Relaxed structures from a DFT study of these cases:
- the etch step (*Ge)(*GeCl)(*Si)SiCl + Cl2(g) → (*Ge)(*Si)SiCl2 + *GeCl2 (Cl2 breaking the Si-Ge dimer bond) on Si0.5Ge0.5(100)-(2×1), with one Cl on each dimer atom
- the etch step Cl2(g) → Cl (held as an anion, near the surface but with no covalent bond to it) + Cl (on the site's own Si and its neighbour Ge), with the surface's Si-Ge (the named bond) parted (the first reaction of Cl2 near the Si-Ge dimer bond of (*Ge)(*GeCl)(*Si)SiCl) on Si0.5Ge0.5(100)-(2×1), with one Cl on each dimer atom

They can include metastable forms and reference structures, such as a clean host or a free molecule. Learned potentials proposed many of the starting structures, and made any amorphous part.

A slab (Cl8Ge28H16Si28), relaxed in r2SCAN+rVV10 with the first 32 atoms held:
80
Lattice="11.0667 0 0 0 11.0667 0 0 0 27.5" pbc="T T F"
H 3.596 0.844 6.008
H 9.13 0.837 6.005
H 4.705 1.918 6.013
H 10.255 1.961 6.027
H 0.814 3.578 6.035
H 6.37 3.603 6.013
H 1.926 4.693 6.019
H 7.489 4.716 6.039
H 9.122 6.337 6.039
H 3.593 6.367 6
H 4.722 7.495 6.027
H 10.248 7.492 6.04
H 0.82 9.111 6.042
H 6.348 9.117 6.04
H 1.931 10.231 6.012
H 7.464 10.232 6.009
Ge 2.767 0 6.954
Ge 8.3 0 6.954
Si 0 2.767 6.954
Ge 5.533 2.767 6.954
Ge 2.767 5.533 6.954
Si 8.3 5.533 6.954
Si 0 8.3 6.954
Si 5.533 8.3 6.954
Si 1.383 1.383 8.337
Ge 6.917 1.383 8.337
Si 4.15 4.15 8.337
Ge 9.683 4.15 8.337
Si 1.383 6.917 8.337
Si 6.917 6.917 8.337
Ge 4.15 9.683 8.337
Ge 9.683 9.683 8.337
Si 2.725 2.806 9.668
Si 0.046 5.513 9.698
Ge 5.537 5.532 9.717
Ge 2.752 8.279 9.735
Si 8.26 8.301 9.681
Si 5.546 11.048 9.709
Ge 0.002 0.043 9.756
Ge 8.33 2.743 9.779
Ge 4.113 1.383 10.985
Ge 9.66 6.899 10.987
Si 1.366 4.127 11.12
Si 6.937 4.164 11.061
Si 1.399 9.7 11.06
Si 9.715 1.401 11.215
Ge 4.164 6.923 11.208
Ge 6.905 9.665 11.154
Ge 5.537 2.774 12.366
Si 8.282 5.54 12.375
Ge 11.054 8.32 12.367
Si 2.769 11.056 12.374
Si 0.035 2.765 12.565
Ge 2.73 5.491 12.589
Si 5.538 8.306 12.628
Ge 8.338 11.059 12.612
Si 1.435 1.297 13.824
Si 6.97 6.846 13.848
Si 4.104 9.768 13.845
Ge 6.834 1.415 13.923
Ge 4.219 4.099 13.932
Ge 9.654 4.227 13.863
Ge 1.296 6.964 13.919
Si 9.775 9.629 13.895
Si 5.017 0.445 15.126
Ge 3.272 2.181 15.112
Ge 7.761 3.323 15.133
Si 6.038 5.093 15.122
Si 10.55 6.035 15.147
Ge 8.814 7.781 15.09
Ge 2.247 8.881 15.091
Si 0.481 10.609 15.081
Cl 11.046 0.065 16.997
Cl 5.551 5.62 17.038
Cl 5.502 10.995 17.044
Cl 2.725 2.686 17.142
Cl 11.012 5.537 17.075
Cl 8.264 8.313 17.115
Cl 2.754 8.401 17.137
Cl 8.272 2.838 17.176

A slab (Cl10Ge28H16Si28), relaxed in r2SCAN+rVV10 with the first 32 atoms held:
82
Lattice="11.0667 0 0 0 11.0667 0 0 0 27.5" pbc="T T F"
H 3.596 0.844 6.008
H 9.13 0.837 6.005
H 4.705 1.918 6.013
H 10.255 1.961 6.027
H 0.814 3.578 6.035
H 6.37 3.603 6.013
H 1.926 4.693 6.019
H 7.489 4.716 6.039
H 9.122 6.337 6.039
H 3.593 6.367 6
H 4.722 7.495 6.027
H 10.248 7.492 6.04
H 0.82 9.111 6.042
H 6.348 9.117 6.04
H 1.931 10.231 6.012
H 7.464 10.232 6.009
Ge 2.767 0 6.954
Ge 8.3 0 6.954
Si 0 2.767 6.954
Ge 5.533 2.767 6.954
Ge 2.767 5.533 6.954
Si 8.3 5.533 6.954
Si 0 8.3 6.954
Si 5.533 8.3 6.954
Si 1.383 1.383 8.337
Ge 6.917 1.383 8.337
Si 4.15 4.15 8.337
Ge 9.683 4.15 8.337
Si 1.383 6.917 8.337
Si 6.917 6.917 8.337
Ge 4.15 9.683 8.337
Ge 9.683 9.683 8.337
Si 2.725 2.805 9.668
Si 0.048 5.513 9.697
Ge 5.537 5.532 9.717
Ge 2.753 8.279 9.735
Si 8.258 8.302 9.681
Si 5.545 11.049 9.71
Ge 0.001 0.044 9.756
Ge 8.331 2.743 9.781
Ge 4.114 1.385 10.988
Ge 9.662 6.899 10.985
Si 1.366 4.125 11.122
Si 6.936 4.164 11.063
Si 1.4 9.701 11.057
Si 9.715 1.4 11.216
Ge 4.163 6.92 11.209
Ge 6.905 9.666 11.155
Ge 5.536 2.776 12.372
Si 8.283 5.542 12.372
Ge 11.054 8.322 12.365
Si 2.768 11.055 12.371
Si 0.034 2.766 12.566
Ge 2.729 5.489 12.593
Si 5.536 8.306 12.626
Ge 8.337 11.062 12.613
Si 1.432 1.292 13.821
Si 6.971 6.848 13.842
Si 4.101 9.766 13.84
Ge 6.834 1.417 13.927
Ge 4.219 4.099 13.944
Ge 9.65 4.227 13.862
Ge 1.294 6.963 13.919
Si 9.771 9.627 13.892
Si 5.022 0.433 15.123
Ge 3.273 2.169 15.108
Ge 7.76 3.325 15.138
Si 6.041 5.102 15.125
Si 10.546 6.034 15.146
Ge 8.814 7.78 15.089
Ge 2.246 8.88 15.093
Si 0.477 10.606 15.078
Cl 11.042 0.065 16.992
Cl 5.566 5.686 17.025
Cl 5.508 10.964 17.034
Cl 2.674 2.641 17.143
Cl 11.009 5.535 17.074
Cl 8.274 8.321 17.112
Cl 2.75 8.4 17.14
Cl 8.286 2.838 17.174
Cl 5.04 2.887 19.176
Cl 6.55 3.381 20.39

A slab (Cl10Ge28H16Si28), relaxed in r2SCAN+rVV10 with the first 32 atoms held:
82
Lattice="11.0667 0 0 0 11.0667 0 0 0 27.5" pbc="T T F"
H 3.596 0.844 6.008
H 9.13 0.837 6.005
H 4.705 1.918 6.013
H 10.255 1.961 6.027
H 0.814 3.578 6.035
H 6.37 3.603 6.013
H 1.926 4.693 6.019
H 7.489 4.716 6.039
H 9.122 6.337 6.039
H 3.593 6.367 6
H 4.722 7.495 6.027
H 10.248 7.492 6.04
H 0.82 9.111 6.042
H 6.348 9.117 6.04
H 1.931 10.231 6.012
H 7.464 10.232 6.009
Ge 2.767 0 6.954
Ge 8.3 0 6.954
Si 0 2.767 6.954
Ge 5.533 2.767 6.954
Ge 2.767 5.533 6.954
Si 8.3 5.533 6.954
Si 0 8.3 6.954
Si 5.533 8.3 6.954
Si 1.383 1.383 8.337
Ge 6.917 1.383 8.337
Si 4.15 4.15 8.337
Ge 9.683 4.15 8.337
Si 1.383 6.917 8.337
Si 6.917 6.917 8.337
Ge 4.15 9.683 8.337
Ge 9.683 9.683 8.337
Si 2.725 2.805 9.668
Si 0.048 5.513 9.697
Ge 5.537 5.532 9.717
Ge 2.754 8.28 9.735
Si 8.259 8.302 9.682
Si 5.546 11.049 9.71
Ge 0.001 0.044 9.756
Ge 8.331 2.743 9.781
Ge 4.115 1.384 10.987
Ge 9.661 6.897 10.985
Si 1.366 4.126 11.121
Si 6.937 4.163 11.063
Si 1.399 9.701 11.057
Si 9.715 1.401 11.217
Ge 4.164 6.921 11.209
Ge 6.905 9.666 11.156
Ge 5.536 2.774 12.371
Si 8.283 5.54 12.373
Ge 11.054 8.321 12.364
Si 2.768 11.055 12.372
Si 0.034 2.767 12.567
Ge 2.728 5.49 12.591
Si 5.538 8.307 12.627
Ge 8.337 11.062 12.614
Si 1.435 1.295 13.822
Si 6.973 6.848 13.841
Si 4.101 9.767 13.841
Ge 6.835 1.418 13.93
Ge 4.22 4.101 13.938
Ge 9.652 4.228 13.864
Ge 1.295 6.964 13.917
Si 9.773 9.628 13.893
Si 5.021 0.434 15.127
Ge 3.276 2.175 15.109
Ge 7.759 3.33 15.139
Si 6.039 5.105 15.123
Si 10.55 6.036 15.146
Ge 8.815 7.78 15.088
Ge 2.248 8.879 15.092
Si 0.48 10.607 15.078
Cl 11.045 0.068 16.992
Cl 5.552 5.677 17.024
Cl 5.511 10.945 17.031
Cl 2.664 2.675 17.135
Cl 11.015 5.54 17.075
Cl 8.269 8.315 17.11
Cl 2.748 8.396 17.139
Cl 8.272 2.852 17.181
Cl 4.987 2.789 19.162
Cl 6.513 2.904 20.451

A slab (Cl10Ge28H16Si28), relaxed in r2SCAN+rVV10 with the first 32 atoms held:
82
Lattice="11.0667 0 0 0 11.0667 0 0 0 27.5" pbc="T T F"
H 3.596 0.844 6.008
H 9.13 0.837 6.005
H 4.705 1.918 6.013
H 10.255 1.961 6.027
H 0.814 3.578 6.035
H 6.37 3.603 6.013
H 1.926 4.693 6.019
H 7.489 4.716 6.039
H 9.122 6.337 6.039
H 3.593 6.367 6
H 4.722 7.495 6.027
H 10.248 7.492 6.04
H 0.82 9.111 6.042
H 6.348 9.117 6.04
H 1.931 10.231 6.012
H 7.464 10.232 6.009
Ge 2.767 0 6.954
Ge 8.3 0 6.954
Si 0 2.767 6.954
Ge 5.533 2.767 6.954
Ge 2.767 5.533 6.954
Si 8.3 5.533 6.954
Si 0 8.3 6.954
Si 5.533 8.3 6.954
Si 1.383 1.383 8.337
Ge 6.917 1.383 8.337
Si 4.15 4.15 8.337
Ge 9.683 4.15 8.337
Si 1.383 6.917 8.337
Si 6.917 6.917 8.337
Ge 4.15 9.683 8.337
Ge 9.683 9.683 8.337
Si 5.525 0.014 9.697
Si 2.73 2.805 9.698
Si 0.058 5.506 9.711
Ge 5.531 5.524 9.723
Ge 2.753 8.279 9.729
Si 8.27 8.275 9.662
Ge 0 0.049 9.752
Ge 8.331 2.753 9.775
Ge 9.661 6.88 11.001
Si 1.406 9.709 11.042
Ge 6.886 9.656 11.049
Ge 4.134 1.406 11.053
Si 6.934 4.155 11.074
Si 9.724 1.427 11.202
Si 1.373 4.13 11.17
Ge 4.14 6.902 11.205
Ge 0.04 8.283 12.341
Si 2.721 0.017 12.389
Si 8.222 5.566 12.393
Ge 5.633 2.748 12.469
Si 5.488 8.379 12.527
Ge 8.366 10.979 12.467
Si 11.047 2.809 12.621
Ge 2.794 5.444 12.67
Si 6.959 7.032 13.743
Si 4.026 9.735 13.815
Si 9.83 9.66 13.787
Ge 6.87 1.149 13.891
Si 1.429 1.36 13.864
Ge 9.512 4.261 13.939
Ge 1.275 6.907 13.948
Ge 4.377 4.091 14.063
Ge 8.811 7.918 15.018
Si 0.475 10.627 15.045
Si 4.979 0.327 15.135
Ge 2.169 8.874 15.087
Ge 3.32 2.16 15.156
Si 10.46 6.095 15.182
Ge 8.078 2.7 15.317
Si 5.788 5.706 15.253
Cl 4.363 6.675 16.333
Cl 6.286 2.73 16.683
Cl 7.325 5.524 16.656
Cl 9.558 2.397 16.837
Cl 8.258 8.707 16.956
Cl 5.334 10.626 16.994
Cl 0.036 10.832 17.025
Cl 10.937 5.729 17.136
Cl 2.705 2.58 17.187
Cl 2.376 8.674 17.242

A slab (Cl10Ge28H16Si28), relaxed in r2SCAN+rVV10 with the first 32 atoms held:
82
Lattice="11.0667 0 0 0 11.0667 0 0 0 27.5" pbc="T T F"
H 3.596 0.844 6.008
H 9.13 0.837 6.005
H 4.705 1.918 6.013
H 10.255 1.961 6.027
H 0.814 3.578 6.035
H 6.37 3.603 6.013
H 1.926 4.693 6.019
H 7.489 4.716 6.039
H 9.122 6.337 6.039
H 3.593 6.367 6
H 4.722 7.495 6.027
H 10.248 7.492 6.04
H 0.82 9.111 6.042
H 6.348 9.117 6.04
H 1.931 10.231 6.012
H 7.464 10.232 6.009
Ge 2.767 0 6.954
Ge 8.3 0 6.954
Si 0 2.767 6.954
Ge 5.533 2.767 6.954
Ge 2.767 5.533 6.954
Si 8.3 5.533 6.954
Si 0 8.3 6.954
Si 5.533 8.3 6.954
Si 1.383 1.383 8.337
Ge 6.917 1.383 8.337
Si 4.15 4.15 8.337
Ge 9.683 4.15 8.337
Si 1.383 6.917 8.337
Si 6.917 6.917 8.337
Ge 4.15 9.683 8.337
Ge 9.683 9.683 8.337
Si 2.725 2.804 9.668
Si 0.048 5.513 9.696
Ge 5.537 5.532 9.718
Ge 2.754 8.28 9.736
Si 8.258 8.302 9.682
Si 5.546 11.048 9.71
Ge 0.001 0.044 9.756
Ge 8.331 2.743 9.781
Ge 4.115 1.383 10.988
Ge 9.661 6.897 10.985
Si 1.366 4.125 11.121
Si 6.936 4.163 11.063
Si 1.4 9.702 11.057
Si 9.715 1.4 11.217
Ge 4.164 6.921 11.209
Ge 6.905 9.666 11.156
Ge 5.536 2.773 12.372
Si 8.283 5.54 12.372
Ge 11.054 8.321 12.362
Si 2.768 11.056 12.373
Si 0.034 2.767 12.567
Ge 2.729 5.49 12.592
Si 5.539 8.307 12.628
Ge 8.337 11.062 12.615
Si 1.436 1.295 13.824
Si 6.974 6.848 13.84
Si 4.102 9.767 13.841
Ge 6.835 1.418 13.931
Ge 4.221 4.101 13.939
Ge 9.652 4.228 13.863
Ge 1.295 6.964 13.915
Si 9.774 9.628 13.892
Si 5.021 0.434 15.129
Ge 3.276 2.176 15.111
Ge 7.76 3.33 15.139
Si 6.041 5.104 15.123
Si 10.55 6.036 15.146
Ge 8.815 7.78 15.086
Ge 2.248 8.879 15.091
Si 0.481 10.607 15.078
Cl 11.045 0.067 16.992
Cl 5.556 5.677 17.024
Cl 5.507 10.947 17.034
Cl 2.666 2.676 17.137
Cl 11.015 5.54 17.073
Cl 8.266 8.318 17.106
Cl 2.747 8.394 17.139
Cl 8.275 2.851 17.18
Cl 5.003 2.786 19.148
Cl 6.533 2.893 20.433

A slab (Cl10Ge28H16Si28), relaxed in r2SCAN+rVV10 with the first 32 atoms held:
82
Lattice="11.0667 0 0 0 11.0667 0 0 0 27.5" pbc="T T F"
H 3.596 0.844 6.008
H 9.13 0.837 6.005
H 4.705 1.918 6.013
H 10.255 1.961 6.027
H 0.814 3.578 6.035
H 6.37 3.603 6.013
H 1.926 4.693 6.019
H 7.489 4.716 6.039
H 9.122 6.337 6.039
H 3.593 6.367 6
H 4.722 7.495 6.027
H 10.248 7.492 6.04
H 0.82 9.111 6.042
H 6.348 9.117 6.04
H 1.931 10.231 6.012
H 7.464 10.232 6.009
Ge 2.767 0 6.954
Ge 8.3 0 6.954
Si 0 2.767 6.954
Ge 5.533 2.767 6.954
Ge 2.767 5.533 6.954
Si 8.3 5.533 6.954
Si 0 8.3 6.954
Si 5.533 8.3 6.954
Si 1.383 1.383 8.337
Ge 6.917 1.383 8.337
Si 4.15 4.15 8.337
Ge 9.683 4.15 8.337
Si 1.383 6.917 8.337
Si 6.917 6.917 8.337
Ge 4.15 9.683 8.337
Ge 9.683 9.683 8.337
Si 2.726 2.805 9.669
Si 0.047 5.513 9.697
Ge 5.537 5.532 9.717
Ge 2.753 8.28 9.736
Si 8.258 8.302 9.681
Si 5.546 11.049 9.71
Ge 0.001 0.044 9.756
Ge 8.331 2.743 9.78
Ge 4.115 1.383 10.989
Ge 9.661 6.899 10.985
Si 1.366 4.125 11.121
Si 6.937 4.163 11.063
Si 1.398 9.702 11.057
Si 9.715 1.4 11.216
Ge 4.163 6.92 11.208
Ge 6.905 9.666 11.156
Ge 5.539 2.774 12.373
Si 8.282 5.543 12.372
Ge 11.054 8.321 12.364
Si 2.766 11.056 12.372
Si 0.035 2.765 12.566
Ge 2.73 5.489 12.59
Si 5.537 8.306 12.626
Ge 8.338 11.061 12.615
Si 1.436 1.296 13.826
Si 6.971 6.848 13.843
Si 4.1 9.766 13.839
Ge 6.833 1.412 13.934
Ge 4.217 4.095 13.938
Ge 9.653 4.23 13.859
Ge 1.295 6.963 13.915
Si 9.774 9.627 13.894
Si 5.013 0.433 15.127
Ge 3.271 2.177 15.121
Ge 7.756 3.333 15.128
Si 6.032 5.105 15.123
Si 10.551 6.036 15.146
Ge 8.815 7.778 15.088
Ge 2.247 8.878 15.091
Si 0.481 10.607 15.078
Cl 11.049 0.067 16.993
Cl 5.549 5.667 17.028
Cl 5.498 10.938 17.03
Cl 2.714 2.675 17.147
Cl 11.022 5.538 17.071
Cl 8.269 8.312 17.112
Cl 2.748 8.39 17.137
Cl 8.323 2.871 17.175
Cl 5.958 2.734 19.171
Cl 4.421 2.46 20.423

A slab (Cl10Ge28H16Si28), relaxed in r2SCAN+rVV10 with the first 32 atoms held:
82
Lattice="11.0667 0 0 0 11.0667 0 0 0 27.5" pbc="T T F"
H 3.596 0.844 6.008
H 9.13 0.837 6.005
H 4.705 1.918 6.013
H 10.255 1.961 6.027
H 0.814 3.578 6.035
H 6.37 3.603 6.013
H 1.926 4.693 6.019
H 7.489 4.716 6.039
H 9.122 6.337 6.039
H 3.593 6.367 6
H 4.722 7.495 6.027
H 10.248 7.492 6.04
H 0.82 9.111 6.042
H 6.348 9.117 6.04
H 1.931 10.231 6.012
H 7.464 10.232 6.009
Ge 2.767 0 6.954
Ge 8.3 0 6.954
Si 0 2.767 6.954
Ge 5.533 2.767 6.954
Ge 2.767 5.533 6.954
Si 8.3 5.533 6.954
Si 0 8.3 6.954
Si 5.533 8.3 6.954
Si 1.383 1.383 8.337
Ge 6.917 1.383 8.337
Si 4.15 4.15 8.337
Ge 9.683 4.15 8.337
Si 1.383 6.917 8.337
Si 6.917 6.917 8.337
Ge 4.15 9.683 8.337
Ge 9.683 9.683 8.337
Si 2.725 2.805 9.668
Si 0.047 5.514 9.697
Ge 5.537 5.532 9.717
Ge 2.753 8.28 9.736
Si 8.258 8.302 9.681
Si 5.546 11.049 9.709
Ge 0.001 0.044 9.756
Ge 8.331 2.743 9.78
Ge 4.115 1.384 10.987
Ge 9.661 6.899 10.985
Si 1.366 4.127 11.121
Si 6.937 4.164 11.062
Si 1.399 9.702 11.058
Si 9.715 1.4 11.216
Ge 4.164 6.921 11.207
Ge 6.905 9.666 11.156
Ge 5.538 2.775 12.37
Si 8.281 5.543 12.371
Ge 11.054 8.322 12.365
Si 2.767 11.056 12.372
Si 0.035 2.765 12.565
Ge 2.73 5.491 12.589
Si 5.537 8.306 12.627
Ge 8.338 11.06 12.615
Si 1.435 1.296 13.824
Si 6.972 6.849 13.844
Si 4.1 9.767 13.84
Ge 6.831 1.412 13.929
Ge 4.217 4.097 13.935
Ge 9.654 4.231 13.858
Ge 1.295 6.964 13.916
Si 9.773 9.627 13.896
Si 5.012 0.438 15.126
Ge 3.271 2.179 15.116
Ge 7.754 3.332 15.124
Si 6.032 5.103 15.121
Si 10.551 6.035 15.146
Ge 8.815 7.779 15.092
Ge 2.247 8.88 15.092
Si 0.48 10.609 15.078
Cl 11.049 0.067 16.994
Cl 5.546 5.659 17.026
Cl 5.505 10.954 17.03
Cl 2.722 2.68 17.144
Cl 11.02 5.536 17.072
Cl 8.272 8.309 17.117
Cl 2.747 8.395 17.138
Cl 8.327 2.857 17.167
Cl 6.029 2.751 19.217
Cl 4.555 2.592 20.562

A slab (Cl10Ge28H16Si28), relaxed in r2SCAN+rVV10 with the first 32 atoms held:
82
Lattice="11.0667 0 0 0 11.0667 0 0 0 27.5" pbc="T T F"
H 3.596 0.844 6.008
H 9.13 0.837 6.005
H 4.705 1.918 6.013
H 10.255 1.961 6.027
H 0.814 3.578 6.035
H 6.37 3.603 6.013
H 1.926 4.693 6.019
H 7.489 4.716 6.039
H 9.122 6.337 6.039
H 3.593 6.367 6
H 4.722 7.495 6.027
H 10.248 7.492 6.04
H 0.82 9.111 6.042
H 6.348 9.117 6.04
H 1.931 10.231 6.012
H 7.464 10.232 6.009
Ge 2.767 0 6.954
Ge 8.3 0 6.954
Si 0 2.767 6.954
Ge 5.533 2.767 6.954
Ge 2.767 5.533 6.954
Si 8.3 5.533 6.954
Si 0 8.3 6.954
Si 5.533 8.3 6.954
Si 1.383 1.383 8.337
Ge 6.917 1.383 8.337
Si 4.15 4.15 8.337
Ge 9.683 4.15 8.337
Si 1.383 6.917 8.337
Si 6.917 6.917 8.337
Ge 4.15 9.683 8.337
Ge 9.683 9.683 8.337
Si 2.751 2.791 9.648
Si 0.017 5.531 9.682
Ge 5.547 5.538 9.72
Ge 2.756 8.283 9.732
Si 8.258 8.295 9.708
Si 5.551 11.04 9.728
Ge 11.065 0.046 9.752
Ge 8.324 2.74 9.777
Ge 4.131 1.387 11.011
Si 1.365 4.131 11.016
Ge 9.645 6.884 11.043
Si 1.4 9.704 11.047
Si 6.947 4.167 11.07
Si 9.693 1.389 11.208
Ge 4.187 6.946 11.204
Ge 6.903 9.655 11.205
Si 0.111 2.733 12.447
Ge 5.502 2.857 12.396
Ge 11.018 8.383 12.37
Si 2.801 11.016 12.37
Ge 2.645 5.545 12.464
Si 8.311 5.453 12.454
Ge 8.294 0.047 12.672
Si 5.582 8.247 12.706
Si 1.406 1.243 13.751
Ge 4.012 4.139 13.839
Ge 9.893 4.197 13.822
Ge 1.319 7.034 13.856
Si 9.712 9.636 13.943
Si 4.156 9.781 13.885
Ge 6.785 1.552 13.985
Si 6.986 6.692 13.961
Ge 3.146 2.199 15.062
Si 10.675 6.057 15.148
Ge 8.844 7.72 15.132
Ge 2.253 8.927 15.082
Si 0.47 10.594 15.061
Si 4.963 0.531 15.167
Ge 8.365 2.985 15.284
Si 5.443 5.362 15.271
Cl 4.699 6.897 16.383
Cl 5.518 3.818 16.686
Cl 8.333 4.77 16.651
Cl 8.774 1.514 16.787
Cl 2.38 2.687 17.024
Cl 0.405 5.669 16.991
Cl 5.363 0.016 17.105
Cl 0.287 10.993 17.052
Cl 8.345 8.294 17.159
Cl 2.449 8.666 17.229

A slab (Cl10Ge28H16Si28), relaxed in r2SCAN+rVV10 with the first 32 atoms held:
82
Lattice="11.0667 0 0 0 11.0667 0 0 0 27.5" pbc="T T F"
H 3.596 0.844 6.008
H 9.13 0.837 6.005
H 4.705 1.918 6.013
H 10.255 1.961 6.027
H 0.814 3.578 6.035
H 6.37 3.603 6.013
H 1.926 4.693 6.019
H 7.489 4.716 6.039
H 9.122 6.337 6.039
H 3.593 6.367 6
H 4.722 7.495 6.027
H 10.248 7.492 6.04
H 0.82 9.111 6.042
H 6.348 9.117 6.04
H 1.931 10.231 6.012
H 7.464 10.232 6.009
Ge 2.767 0 6.954
Ge 8.3 0 6.954
Si 0 2.767 6.954
Ge 5.533 2.767 6.954
Ge 2.767 5.533 6.954
Si 8.3 5.533 6.954
Si 0 8.3 6.954
Si 5.533 8.3 6.954
Si 1.383 1.383 8.337
Ge 6.917 1.383 8.337
Si 4.15 4.15 8.337
Ge 9.683 4.15 8.337
Si 1.383 6.917 8.337
Si 6.917 6.917 8.337
Ge 4.15 9.683 8.337
Ge 9.683 9.683 8.337
Si 5.527 0.006 9.7
Si 2.749 2.798 9.695
Si 0.046 5.505 9.692
Ge 5.525 5.532 9.72
Ge 2.743 8.289 9.732
Si 8.266 8.286 9.674
Ge 0.002 0.047 9.76
Ge 8.338 2.742 9.773
Si 6.935 4.151 11.049
Ge 9.663 6.875 10.992
Ge 4.154 1.399 11.066
Si 1.354 4.119 11.118
Si 1.405 9.714 11.068
Ge 6.88 9.668 11.082
Si 9.724 1.419 11.216
Ge 4.135 6.919 11.203
Si 2.736 0.025 12.414
Si 8.227 5.541 12.368
Ge 0.015 8.283 12.352
Ge 5.661 2.766 12.475
Ge 8.329 11.019 12.521
Si 0.021 2.796 12.599
Ge 2.713 5.471 12.595
Si 5.493 8.369 12.558
Si 6.939 6.947 13.732
Si 9.757 9.616 13.794
Si 4.083 9.79 13.846
Si 1.396 1.317 13.909
Ge 4.225 4.075 13.925
Ge 9.62 4.316 13.889
Ge 6.972 1.314 14.018
Ge 1.308 6.965 13.963
Ge 8.751 7.84 15.034
Ge 3.307 2.167 15.149
Si 5.601 5.618 15.098
Ge 2.208 8.934 15.107
Si 0.405 10.559 15.051
Si 5.044 0.413 15.16
Si 10.502 6.131 15.178
Ge 8.614 2.629 15.428
Cl 10.777 2.487 16.079
Cl 4.389 6.784 16.244
Cl 6.837 4.748 16.495
Cl 8.012 8.333 17.006
Cl 10.78 10.577 16.985
Cl 5.357 10.849 17.075
Cl 2.903 2.703 17.206
Cl 10.878 5.758 17.151
Cl 2.436 8.797 17.266
Cl 7.964 2.071 17.434
